Relaxed structures: Pnma YAlO3(100) on Pbcn Rh2O3(001)

1 cell of YAlO3(100) on 1 of Rh2O3(001), with [001] along [010]; the film is strained by +0.2% and −1.6% in the plane and +0.7% along its normal. The learned potential PET-MAD placed the film on the substrate, for up to three pairs of terminations. DFT then relaxed up to 6 Å on each side of the interface, with the rest of the substrate held and the rest of the film rigid, and the same atoms of each slab alone.

The interface (14 Al, 96 O, 36 Rh and 14 Y atoms), relaxed in r2SCAN+rVV10:
160
Lattice="5.1769 0 0 0 7.2436 0 0 0 56" pbc="T T F"
O 0.295 3.903 6.803
O 3.09 2.558 7.423
O 0.529 1.119 7.463
Rh 3.889 4.372 7.825
Rh 1.342 6.564 7.934
Rh 3.859 0.841 8.105
Rh 1.274 2.889 8.097
O 4.585 6.177 8.539
O 2.031 4.759 8.632
O 2.365 0.088 9.329
O 4.892 3.621 9.344
O 4.627 1.097 10.111
O 2.027 2.533 10.088
Rh 1.292 4.394 10.508
Rh 3.889 6.485 10.496
Rh 3.866 2.85 10.85
Rh 1.292 0.787 10.851
O 3.139 4.718 11.281
O 0.555 6.152 11.281
O 2.852 0 12.027
O 0.254 3.622 12.031
O 0.549 1.097 12.758
O 3.137 2.525 12.758
Rh 3.881 4.395 13.205
Rh 1.293 6.47 13.205
Rh 3.884 0.773 13.533
Rh 1.295 2.849 13.533
O 2.039 4.718 13.979
O 4.628 6.147 13.979
O 2.327 0 14.714
O 4.915 3.622 14.714
O 4.628 1.097 15.448
O 2.039 2.525 15.448
Rh 1.295 4.395 15.895
Rh 3.884 6.47 15.895
Rh 1.293 0.773 16.223
Rh 3.881 2.849 16.223
O 3.137 4.718 16.67
O 0.549 6.147 16.67
O 2.85 0 17.404
O 0.262 3.622 17.404
O 0.549 1.097 18.138
O 3.137 2.525 18.138
Rh 3.881 4.395 18.585
Rh 1.293 6.47 18.585
Rh 3.884 0.773 18.913
Rh 1.295 2.849 18.913
O 2.039 4.718 19.36
O 4.628 6.147 19.36
O 2.327 0 20.094
O 4.915 3.622 20.094
O 4.628 1.097 20.828
O 2.039 2.525 20.828
Rh 1.295 4.395 21.276
Rh 3.884 6.47 21.276
Rh 1.293 0.773 21.603
Rh 3.881 2.849 21.603
O 3.137 4.718 22.05
O 0.549 6.147 22.05
O 2.85 0 22.784
O 0.262 3.622 22.784
O 0.549 1.097 23.519
O 3.137 2.525 23.519
Rh 3.881 4.395 23.965
Rh 1.293 6.47 23.965
Rh 3.884 0.773 24.293
Rh 1.295 2.849 24.293
O 2.039 4.718 24.74
O 4.628 6.147 24.74
O 4.918 3.617 25.458
O 2.324 7.24 25.49
O 4.634 1.082 26.211
O 2.029 2.517 26.196
Rh 1.299 4.385 26.645
Rh 3.882 6.463 26.665
Rh 1.284 0.768 26.998
Rh 3.886 2.823 26.952
O 3.146 4.705 27.393
O 0.555 6.147 27.452
O 0.255 3.573 28.111
O 2.87 7.206 28.209
O 3.138 2.475 28.84
O 0.507 1.071 28.97
Rh 3.879 4.338 29.274
Rh 1.284 6.461 29.344
Rh 1.3 2.846 29.614
Rh 3.852 0.698 29.758
O 2.038 4.691 29.926
O 4.656 6.117 30.284
O 4.907 3.478 30.763
O 2.269 6.979 31.11
O 2.231 2.653 31.392
O 4.363 1.086 31.845
Y 1.247 4.717 32.008
Al 3.849 2.909 32.185
Al 3.811 6.557 32.186
O 3.438 4.771 32.428
Y 1.304 1.131 32.579
O 0.189 6.286 33.285
O 0.179 3.19 33.368
O 2.795 6.913 33.784
O 2.828 2.593 33.856
Y 3.921 4.724 34.615
O 0.835 1.112 34.85
Al 1.273 2.921 34.928
Al 1.27 6.558 34.912
O 1.689 4.747 34.993
Y 3.801 1.119 35.233
O 4.937 3.25 36.04
O 4.93 6.227 36.016
O 2.338 2.624 36.502
O 2.344 6.86 36.487
Y 1.216 4.74 37.304
O 4.297 1.119 37.478
Al 3.861 2.929 37.594
Al 3.862 6.551 37.594
O 3.425 4.74 37.71
Y 1.33 1.119 37.884
O 0.207 3.25 38.698
O 0.205 6.23 38.701
O 2.794 2.609 39.163
O 2.794 6.872 39.163
Y 3.918 4.741 39.977
O 0.837 1.119 40.151
Al 1.273 2.929 40.268
Al 1.273 6.551 40.267
O 1.709 4.74 40.383
Y 3.804 1.119 40.558
O 4.927 3.25 41.371
O 4.929 6.23 41.374
O 2.34 2.609 41.837
O 2.34 6.872 41.836
Y 1.216 4.74 42.651
O 4.297 1.119 42.825
Al 3.861 2.929 42.941
Al 3.862 6.551 42.941
O 3.425 4.74 43.057
Y 1.33 1.119 43.231
O 0.207 3.25 44.045
O 0.205 6.23 44.048
O 2.786 2.607 44.508
O 2.785 6.873 44.507
Y 3.908 4.741 45.297
O 0.847 1.118 45.546
Al 1.277 2.944 45.638
Al 1.276 6.536 45.637
O 1.711 4.74 45.752
Y 3.749 1.118 45.941
O 4.899 3.229 46.65
O 4.902 6.25 46.653
O 2.364 2.638 47.235
O 2.364 6.843 47.236
Y 1.257 4.743 48.112
Al 3.995 3.02 48.219
Al 3.995 6.46 48.22
O 4.07 1.118 48.314
O 3.428 4.74 48.527
Y 1.151 1.121 48.57
O 0.352 3.057 49.214
O 0.352 6.427 49.215

The strained slab of Pnma YAlO3(100) alone (14 Al, 42 O and 14 Y atoms), relaxed in r2SCAN+rVV10:
70
Lattice="5.1769 0 0 0 7.2436 0 0 0 32" pbc="T T F"
O 2.197 2.813 7.063
O 2.197 6.683 7.063
O 4.288 1.126 7.74
Y 1.392 4.748 7.699
O 3.656 4.748 7.955
Y 1.282 1.127 8.149
Al 3.723 2.843 8.053
Al 3.723 6.653 8.053
O 0.18 3.224 9.024
O 0.18 6.272 9.025
O 2.82 2.639 9.619
O 2.821 6.857 9.62
Y 3.973 4.748 10.321
O 0.839 1.126 10.517
Al 1.27 2.921 10.634
Al 1.27 6.575 10.634
O 1.694 4.748 10.701
Y 3.817 1.126 10.976
O 4.935 3.256 11.747
O 4.935 6.239 11.748
O 2.334 2.626 12.233
O 2.334 6.87 12.233
Y 1.22 4.748 13.033
O 4.301 1.126 13.208
Al 3.866 2.937 13.324
Al 3.866 6.559 13.323
O 3.43 4.748 13.439
Y 1.334 1.126 13.614
O 0.211 3.258 14.427
O 0.209 6.238 14.43
O 2.798 2.616 14.892
O 2.799 6.88 14.892
Y 3.922 4.748 15.707
O 0.841 1.126 15.881
Al 1.277 2.937 15.998
Al 1.277 6.559 15.997
O 1.713 4.748 16.113
Y 3.809 1.126 16.287
O 4.931 3.257 17.1
O 4.934 6.238 17.103
O 2.345 2.616 17.566
O 2.344 6.88 17.566
Y 1.22 4.748 18.38
O 4.301 1.126 18.555
Al 3.866 2.937 18.671
Al 3.866 6.559 18.671
O 3.43 4.748 18.786
Y 1.334 1.126 18.961
O 0.211 3.258 19.774
O 0.209 6.238 19.777
O 2.79 2.615 20.237
O 2.79 6.881 20.237
Y 3.912 4.748 21.026
O 0.851 1.126 21.276
Al 1.281 2.952 21.367
Al 1.281 6.543 21.366
O 1.715 4.748 21.481
Y 3.754 1.126 21.671
O 4.904 3.236 22.38
O 4.906 6.258 22.383
O 2.368 2.645 22.965
O 2.368 6.85 22.965
Y 1.261 4.75 23.841
Al 3.999 3.027 23.948
Al 3.999 6.468 23.95
O 4.075 1.126 24.044
Y 1.155 1.128 24.299
O 3.433 4.747 24.256
O 0.356 3.065 24.943
O 0.356 6.434 24.945
